Relaxed structures: amorphous Si13Se50Te37

A learned potential made each cell by melting and quenching, and DFT then relaxed it at 0 K.

A cell of the glass, with its volume free (50 Se, 13 Si and 37 Te atoms), relaxed in r2SCAN+rVV10:
100
Lattice="14.9025 0 0 0 14.9025 0 0 0 14.9025" pbc="T T T"
Te 0.46 9.406 0.214
Se 0.092 4.56 0.279
Te 5.301 7.434 0.534
Te 3.998 2.261 0.586
Si 13.038 5.677 0.782
Se 9.697 8.296 0.937
Te 7.428 4.245 1.013
Se 11.219 4.36 1.157
Te 6.178 9.917 1.378
Te 13.152 10.82 1.437
Te 4.187 14.53 1.394
Se 0.332 3.516 2.403
Te 3.746 10.856 2.358
Te 7.495 12.888 2.437
Se 6.096 5.988 2.493
Se 9.821 11.801 2.497
Se 2.251 6.692 2.632
Se 7.182 2.375 2.689
Se 0.279 12.177 2.74
Se 13.347 6.721 2.803
Te 10.204 0.065 2.931
Te 12.874 0.92 2.987
Si 0.38 5.601 3.329
Te 2.287 0.072 3.443
Se 9.201 2.31 3.899
Te 3.161 2.621 4.129
Te 9.096 5.667 4.106
Te 14.05 13.743 4.423
Se 11.255 9.138 4.584
Se 8.961 9.545 4.636
Si 2.371 6.994 4.886
Te 4.375 12.199 4.917
Se 11.388 5.304 5.299
Se 2.091 9.17 5.498
Se 12.126 11.136 5.484
Se 0.667 5.611 5.587
Se 5.79 10.152 5.597
Se 4.425 6.576 5.785
Te 8.144 7.463 5.962
Si 4.142 8.765 6.414
Te 12.038 0.877 6.558
Te 6.139 1.417 6.605
Te 14.834 1.505 6.572
Se 3.838 2.568 6.558
Se 1.179 12.255 6.655
Te 7.861 3.586 7.056
Se 9.108 12.561 7.119
Te 8.989 0.206 7.498
Se 10.654 4.86 7.468
Se 13.904 8.467 7.459
Si 12.976 10.528 7.506
Te 4.847 13.39 7.875
Te 2.273 14.228 7.873
Se 14.27 12.241 8.239
Te 10.211 7.16 8.483
Se 3.966 9.21 8.671
Se 1.397 6.519 8.84
Si 14.762 2.044 9.044
Te 7.688 11.661 9.014
Se 13.567 3.981 9.198
Se 4.522 5.302 9.189
Te 11.5 0.499 9.272
Se 11.777 10.428 9.464
Se 7.993 3.666 9.634
Si 13.168 8.576 9.629
Se 1.931 2.754 9.758
Si 0.687 4.656 9.969
Si 4.665 7.458 9.959
Se 13.99 0.357 10.283
Si 6.463 5.196 10.368
Se 12.016 6.799 10.367
Se 6.875 7.466 10.565
Si 1.362 7.357 10.967
Se 9.05 12.242 11.069
Se 14.809 9.105 11.166
Se 5.112 13.407 11.483
Te 8.751 14.81 11.56
Se 3.413 7.969 11.83
Se 1.651 11.776 11.774
Te 2.669 14.067 11.9
Se 5.475 2.268 11.978
Se 0.718 5.468 12.091
Se 12.291 3.408 12.539
Se 6.231 4.444 12.511
Se 10.412 9.245 12.458
Te 12.284 12.707 12.607
Se 3.366 2.313 13.017
Se 9.405 5.752 13
Te 5.691 11.758 13.439
Se 0.186 0.683 13.713
Te 10.564 14.712 13.73
Si 10.518 3.957 13.876
Si 10.569 7.52 13.864
Se 9.017 2.285 13.98
Se 12.835 7.122 13.962
Te 12.959 1.708 14.39
Te 2.22 11.3 14.357
Te 7.268 13.713 14.703
Te 10.246 10.643 14.814
Te 13.863 13.191 14.84

A cell of the glass, with its volume free (50 Se, 13 Si and 37 Te atoms), relaxed in r2SCAN+rVV10:
100
Lattice="14.9724 0 0 0 14.9724 0 0 0 14.9724" pbc="T T T"
Se 10.351 10.587 0.128
Te 7.585 8.113 0.185
Se 1.58 7.278 0.381
Se 12.74 7.711 0.452
Se 2.293 2.979 0.56
Se 6.881 10.486 0.907
Si 12.27 11.434 0.995
Si 12.333 5.579 1.144
Se 12.43 13.729 1.216
Te 0.626 1.318 1.408
Te 6.361 14.596 1.408
Te 5.721 6.528 1.588
Si 14.626 7.228 1.637
Si 8.903 10.825 1.91
Se 10.256 5.599 2.094
Se 11.714 2.128 2.172
Si 2.224 8.161 2.406
Se 14.097 5.166 2.517
Se 3.566 9.968 2.548
Se 7.914 2.987 2.875
Se 4.22 2.402 3.047
Si 10.126 3.523 3.042
Se 9.044 12.812 3.037
Te 4.127 14.8 2.952
Si 13.352 12.977 3.145
Se 0.184 8.751 3.243
Se 12.442 10.879 3.206
Se 0.652 12.717 3.271
Se 2.941 6.224 3.408
Se 9.297 9.38 3.637
Te 5.512 8.823 3.926
Se 13.023 14.478 4.834
Si 9.145 11.373 4.863
Te 7.765 6.775 5.094
Se 1.025 2.157 5.206
Si 8.113 2.943 5.162
Se 10.383 3.365 5.321
Se 3.837 7.426 5.256
Si 0.099 13.588 5.32
Te 3.373 3.117 5.39
Se 7.317 0.867 5.685
Se 7.097 11.694 5.744
Se 1.775 0.014 5.998
Se 0.734 5.923 6.139
Te 1.625 10.407 6.233
Se 10.849 11.675 6.264
Te 6.669 4.595 6.43
Se 3.631 11.937 6.479
Te 13.288 6.132 6.694
Se 8.775 8.17 6.997
Se 14.796 12.041 6.993
Se 12.816 8.606 7.123
Te 7.053 9.926 7.726
Se 14.209 0.478 8.071
Te 2.012 4.743 8.14
Te 7.62 0.761 8.206
Se 3.233 8.387 8.346
Se 3.722 0.995 8.435
Te 9.581 11.984 8.728
Te 11.873 0.491 8.766
Te 4.397 11.852 8.934
Te 10.764 4.17 9.022
Se 5.674 2.132 9.132
Te 14.857 3.492 9.306
Se 11.818 12.899 9.52
Te 12.807 9.262 9.591
Te 4.52 6.721 9.718
Te 1.323 9.221 9.961
Te 3.089 14.061 10.016
Se 10.395 8.969 10.357
Se 11.924 2.491 10.56
Te 6.754 8.119 10.586
Te 8.861 5.155 10.687
Te 13.921 5.764 10.745
Te 14.928 13.077 11.096
Se 8.931 0.484 11.344
Se 8.663 11.659 11.412
Te 1.126 7.086 11.693
Te 3.358 3.339 11.929
Te 0.491 0.738 12.011
Te 10.378 7.012 12.026
Te 5.871 10.269 12.11
Si 8.033 13.577 12.348
Te 2.17 11.062 12.472
Te 12.777 11.964 12.499
Se 5.764 13.68 12.5
Se 4.775 5.298 12.667
Se 3.815 9.272 13.333
Si 9.744 0.742 13.448
Se 1.304 3.673 13.399
Se 12.027 0.883 13.56
Te 5.537 0.773 14.001
Se 12.5 4.402 14.167
Se 9.145 2.705 14.435
Se 2.766 12.956 14.425
Se 9.028 13.812 14.429
Se 13.943 10.782 14.536
Te 0.602 14.194 14.459
Te 6.088 4.469 14.737
Si 11.375 2.595 14.911

A cell of the glass, with its volume free (50 Se, 13 Si and 37 Te atoms), relaxed in r2SCAN+rVV10:
100
Lattice="14.8772 0 0 0 14.8772 0 0 0 14.8772" pbc="T T T"
Se 8.021 5.287 0.162
Se 13.243 11.326 0.405
Se 12.59 7.859 0.503
Te 5.489 5.807 0.642
Te 5.875 8.567 0.731
Se 9.546 11.892 0.94
Si 11.549 12.811 0.917
Se 2.435 6.332 0.974
Te 3.531 0.23 1.063
Te 12.143 5.415 1.156
Se 5.878 12.2 1.33
Te 5.932 1.538 1.52
Te 7.638 13.985 1.619
Te 0.053 2.212 1.873
Se 8.032 8.461 2.136
Si 8.467 6.189 2.187
Se 2.515 9.701 2.199
Se 8.959 2.2 2.325
Te 12.135 2.274 2.429
Si 13.869 11.991 2.505
Se 1.073 12.912 2.692
Si 2.368 7.511 2.909
Se 12.265 13.509 3.002
Se 10.568 6.043 3.073
Si 1.392 10.904 3.727
Se 7.2 5.309 3.878
Se 4.319 6.885 3.936
Se 4.54 13.676 3.926
Se 14.09 10.243 3.997
Si 8.202 3.26 4.123
Te 0.31 6.894 4.284
Se 7.659 11.607 4.441
Te 1.418 4.41 4.681
Se 2.83 0.136 4.925
Se 14.785 0.938 4.979
Se 5.748 10.359 5.098
Te 12.648 2.429 5.249
Te 6.196 2.236 5.315
Si 4.329 12.089 5.548
Se 9.869 3.676 5.672
Se 9.44 8.59 5.77
Se 2.315 11.033 5.82
Se 10.936 12.043 6.041
Si 9.013 10.818 6.072
Te 14.121 13.639 6.193
Te 3.851 7.327 6.396
Se 7.667 0.89 6.92
Te 2.859 4.833 7.015
Te 3.73 0.546 7.328
Si 8.844 2.737 7.515
Se 4.766 13.035 7.587
Te 11.84 0.436 7.717
Si 10.09 8.18 7.928
Se 10.984 6.081 8.001
Se 8.332 11.229 8.225
Se 0.908 13.012 8.22
Se 14.836 6.919 8.267
Si 10.629 11.579 8.27
Se 0.806 1.809 8.373
Se 7.481 4.388 8.369
Se 14.289 11.235 8.382
Te 13.632 3.303 8.84
Se 11.644 9.595 8.859
Se 10.286 2.161 9.127
Te 1.352 9.007 9.053
Si 9.082 5.769 9.261
Se 8.25 7.898 9.258
Se 3.181 7.152 9.616
Te 11.574 13.37 9.782
Te 0.656 14.872 10.191
Te 14.804 5.316 10.311
Se 4.247 1.03 10.4
Se 2.704 11.315 10.41
Te 2.893 3.352 10.499
Se 6.477 1.692 10.628
Se 4.89 8.321 10.71
Te 7.874 13.626 10.658
Se 5.58 12.505 10.783
Se 9.617 5.046 11.382
Te 6.123 6.209 11.525
Te 11.505 6.757 11.736
Te 9.499 11.538 11.85
Se 14.661 9.612 12.142
Si 1.868 10.543 12.33
Se 11.935 2.48 12.41
Te 14.531 2.476 12.522
Te 4.163 4.627 12.639
Te 7.511 9.825 12.904
Te 6.675 1.791 13.253
Se 3.035 8.792 13.318
Te 5.671 11.814 13.398
Te 8.208 14.25 13.419
Se 2.914 0.769 13.519
Te 10.707 8.482 13.71
Te 0.841 14.123 13.715
Te 0.704 7.957 14.074
Se 12.165 14.242 14.086
Se 2.069 11.922 14.153
Se 11.181 1.541 14.394
Te 0.299 4.05 14.718

A cell of the glass, with its volume free (50 Se, 13 Si and 37 Te atoms), relaxed in r2SCAN+rVV10:
100
Lattice="14.8429 0 0 0 14.8429 0 0 0 14.8429" pbc="T T T"
Te 12.025 0.155 0.035
Se 14.419 11.295 0.071
Se 5.023 8.632 0.492
Te 9.101 9.142 0.56
Te 11.734 7.402 0.798
Se 8.967 3.959 0.935
Te 5.465 1.078 1.03
Si 2.982 9.326 1.235
Te 8.403 13.296 1.18
Se 2.751 11.567 1.415
Se 3.036 5.506 1.7
Se 13.945 6.1 1.688
Se 13.616 0.508 2.021
Se 7.789 7.478 2.04
Te 13.871 3.111 2.058
Se 7.725 2.426 2.299
Te 5.367 4.74 2.299
Te 13.802 9.925 2.343
Se 3.316 1.87 2.798
Te 9.564 5.735 2.825
Te 6.179 13.137 2.854
Te 9.822 0.189 2.963
Se 2.737 8.699 3.437
Te 1.758 14.831 3.384
Si 2.431 10.95 3.613
Te 11.814 13.154 3.562
Te 6.691 10.497 3.799
Te 11.772 3.571 3.88
Se 10.386 11.066 3.875
Te 14.026 7.235 3.953
Te 0.071 11.571 4.295
Te 6.163 2.537 4.866
Se 3.946 12.041 4.963
Se 12.811 5.298 5.381
Te 9.89 7.566 5.449
Se 2.46 13.797 5.617
Te 8.704 1.72 5.902
Se 1.302 3.379 5.877
Se 13.97 0.402 6.124
Te 7.772 13.573 6.095
Te 7.34 6.966 6.208
Se 4.344 5.463 6.281
Te 10.297 10.281 6.326
Se 7.313 10.845 6.27
Se 12.875 9.248 6.669
Se 4.726 1.746 6.892
Se 3.701 8.97 6.933
Si 3.324 3.51 6.993
Te 11.688 0.76 7.215
Se 0.92 6.737 7.54
Se 11.387 13.028 7.471
Si 3.203 6.88 7.697
Si 0.751 4.475 7.815
Se 0.467 0.212 8.025
Te 11.671 7.594 8.213
Se 0.297 12.672 8.291
Se 9.688 4.591 8.537
Te 8.618 2.235 8.611
Se 13.522 3.954 8.631
Se 7.801 13.731 8.665
Se 4.219 12.144 8.802
Te 7.829 6.316 8.859
Si 3.732 9.935 9.019
Se 2.482 3.668 9.124
Si 9.904 12.99 9.204
Si 2.068 12.255 9.646
Se 3.762 6.595 9.907
Se 9.918 10.817 9.946
Se 1.687 10.027 10.048
Se 13.364 7.599 10.156
Si 13.452 5.347 10.497
Te 5.307 8.62 10.472
Se 5.812 3.359 10.87
Se 10.781 14.06 11.02
Se 2.022 13.831 11.229
Se 13.356 11.095 11.387
Se 14.116 1.565 11.461
Si 11.219 11.869 11.538
Se 11.602 4.48 11.605
Se 5.618 0.972 11.702
Se 0.477 5.102 11.753
Te 7.766 4.177 12.102
Te 7.297 11.146 12.319
Te 4.04 12.807 12.74
Si 14.477 3.28 12.904
Te 8.157 8.55 12.858
Te 3.204 2.212 13.086
Se 4.367 5.718 13.121
Te 14.051 14.443 13.142
Se 12.611 8.184 13.349
Si 12.857 10.44 13.537
Te 7.272 0.461 13.58
Se 10.786 11.479 13.734
Se 12.506 4.054 13.798
Te 6.578 5.38 14.485
Se 6.215 11.746 14.52
Se 1.126 2.99 14.573
Se 1.665 8.199 14.554
Te 3.107 14.689 14.575
Si 3.553 6.948 14.838

A cell of the glass, with its volume free (50 Se, 13 Si and 37 Te atoms), relaxed in r2SCAN+rVV10:
100
Lattice="14.8796 0 0 0 14.8796 0 0 0 14.8796" pbc="T T T"
Te 0.452 10.059 0.1
Si 0.409 12.552 0.094
Si 8.897 2.111 0.441
Se 13.231 3.703 0.566
Se 8.338 6.477 0.839
Se 14.608 6.895 0.865
Te 12.697 9.947 1.124
Se 4.34 7.897 1.189
Se 6.768 2.467 1.275
Te 3.705 0.349 1.695
Se 1.739 3.694 1.81
Si 14.649 4.887 1.917
Se 3.871 11.288 2.045
Si 9.762 14.774 2.033
Te 0.999 0.606 2.116
Se 10.385 2.095 2.207
Se 0.215 13.066 2.301
Se 11.485 13.442 2.679
Te 6.707 6.967 2.83
Se 8.982 10.463 2.874
Si 3.641 9.241 2.982
Se 7.848 14.087 3.034
Se 2.894 4.88 3.501
Se 10.996 7.321 3.483
Se 1.569 8.463 3.558
Se 7.962 5.014 3.984
Si 10.158 12.089 3.998
Se 14.086 5.29 4.093
Te 4.613 1.094 4.22
Si 10.082 9.171 4.437
Se 13.467 1.798 4.575
Te 0.971 10.632 4.764
Se 4.811 8.978 4.935
Si 1.185 4.598 5.012
Si 9.562 6.296 4.977
Te 6.329 11.061 5.03
Se 8.769 13.494 5.196
Se 11.512 10.766 5.269
Te 3.315 13.929 5.507
Te 0.941 2.145 5.659
Te 9.906 2.589 5.722
Se 8.824 8.17 6.075
Te 12.453 0.286 6.337
Se 10.774 4.915 6.35
Se 14.263 13.368 6.303
Se 5.5 3.819 6.5
Se 13.602 7.762 6.638
Se 5.042 12.458 6.718
Se 1.982 5.797 6.769
Se 1.762 10.084 7.113
Te 8.428 1.873 7.94
Si 0.024 6.342 7.889
Si 14.704 9.251 8.002
Se 9.935 12.626 8.081
Te 7.055 5.078 8.182
Te 1.12 13.774 8.194
Te 3.855 2.938 8.258
Te 13.436 4.433 8.547
Se 5.375 6.94 8.624
Se 13.178 10.791 8.613
Te 0.016 2.025 8.681
Se 6.889 10.453 9.057
Te 7.805 12.943 9.229
Se 5.363 1.404 9.599
Se 0.664 7.768 9.559
Te 10.383 1.889 9.907
Te 4.03 13.465 9.92
Te 3.751 5.477 10.129
Se 11.032 7.338 10.139
Te 12.044 14.356 10.066
Te 14.571 12.381 10.257
Se 3.124 11.122 10.539
Te 9.261 5.585 10.73
Se 13.685 1.307 11.01
Te 5.373 9.946 11.008
Se 8.85 13.107 11.748
Te 7.903 2.416 11.92
Te 7.126 6.972 11.853
Si 12.311 7.206 12.021
Te 11.244 10.629 11.964
Se 13.959 5.594 12.138
Se 13.36 9.211 12.072
Te 2.326 3.432 12.204
Te 3.368 7.589 12.237
Te 0.885 14.614 12.243
Te 5.28 14.594 12.246
Se 5.378 3.321 12.511
Se 7.822 11.65 13.154
Se 9.458 3.532 13.643
Se 13.677 13.533 13.627
Te 2.619 5.489 13.904
Se 5.784 12.808 13.889
Se 11.248 6.729 14
Se 8.016 8.042 14.006
Se 2.366 13.177 14.017
Si 13.261 5.701 14.303
Te 11.386 11.803 14.531
Te 3.736 9.992 14.601
Te 5.847 4.388 14.705
Se 9.074 14.777 14.726

A cell of the glass, with its volume free (50 Se, 13 Si and 37 Te atoms), relaxed in r2SCAN+rVV10:
100
Lattice="14.7953 0 0 0 14.7953 0 0 0 14.7953" pbc="T T T"
Te 5.791 2.718 0.191
Te 13.151 8.206 0.43
Se 1.617 1.972 0.479
Se 0.802 13.367 0.631
Te 8.269 10.238 0.785
Se 8.544 6.813 1.076
Te 8.399 2.6 1.167
Se 7.975 12.728 1.191
Se 4.819 7.939 1.726
Si 1.848 0.178 1.941
Te 11.225 10.606 2.239
Te 10.72 6.381 2.439
Se 4.04 14.492 2.354
Se 2.501 10.807 2.578
Te 11.833 2.243 2.873
Se 1.858 5.971 2.891
Te 4.68 2.556 2.994
Si 4.279 9.526 3.298
Si 3.978 6.539 3.374
Te 12.747 12.661 3.417
Te 7.737 1.109 3.526
Te 1.234 3.322 3.516
Se 0.664 9.646 3.595
Se 5.762 11.194 3.712
Te 13.358 4.295 3.8
Se 5.57 4.971 3.799
Se 9.673 14.293 3.772
Se 0.772 0.574 3.874
Se 7.783 8 4.13
Te 10.412 8.536 4.324
Se 13.276 7.561 4.52
Si 7.246 10.004 5.02
Se 3.989 8.135 5.091
Te 14.51 11.404 5.133
Te 11.485 0.715 5.334
Se 9.142 11.105 5.412
Se 6.657 13.971 5.733
Te 4.366 2.367 5.964
Te 4.261 14.321 5.999
Te 10.046 2.907 6.284
Te 1.772 3.149 6.414
Si 13.359 7.974 6.719
Se 6.19 9.755 7.107
Se 0.827 8.159 7.182
Se 12.182 9.898 7.168
Te 2.749 11.512 7.381
Te 10.627 13.513 7.523
Se 1.133 13.584 7.597
Se 14.259 4.821 7.854
Se 13.961 1.011 7.969
Te 10.121 8.535 8.032
Te 7.629 11.624 8.073
Se 12.467 6.421 8.204
Si 0.917 6.399 8.642
Se 7.078 0.577 8.833
Se 10.514 2.508 8.762
Se 3.124 5.804 8.827
Se 7.059 4.078 8.926
Te 3.096 14.597 8.998
Te 12.838 13.907 9.075
Te 2.626 2.445 9.259
Se 8.665 5.772 9.394
Si 8.359 2.313 9.569
Te 1.986 10.107 9.658
Se 9.253 10.205 9.668
Te 5.775 11.863 10.241
Se 5.825 7.721 10.306
Se 0.482 6.913 10.825
Si 6.991 0.25 11.116
Si 2.664 6.181 11.072
Se 11.551 0.12 11.158
Si 7.615 6.682 11.227
Se 13.63 3.401 11.394
Te 11.296 4.352 11.398
Te 13.203 10.438 11.495
Se 1.985 11.808 11.568
Se 7.611 12.918 11.706
Se 4.901 0.815 11.759
Se 8.507 1.834 11.811
Se 0.496 0.254 12.027
Se 4.038 7.768 11.986
Si 13.242 1.272 12.134
Se 9.352 7.873 12.184
Te 3.137 4.015 12.265
Se 11.046 10.65 12.824
Se 3.981 12.251 12.823
Se 7.227 5.226 12.918
Te 6.584 9.618 13.48
Si 9.156 6.186 13.761
Te 14.705 10.011 13.857
Se 11.003 4.873 13.974
Se 14.347 6.135 14.216
Te 1.87 7.26 14.249
Te 4.871 0.158 14.339
Si 0.242 0.46 14.293
Se 12.875 1.263 14.398
Se 4.325 10.482 14.371
Te 11.817 12.433 14.507
Te 9.603 14.046 14.474
Se 3.1 5.059 14.676
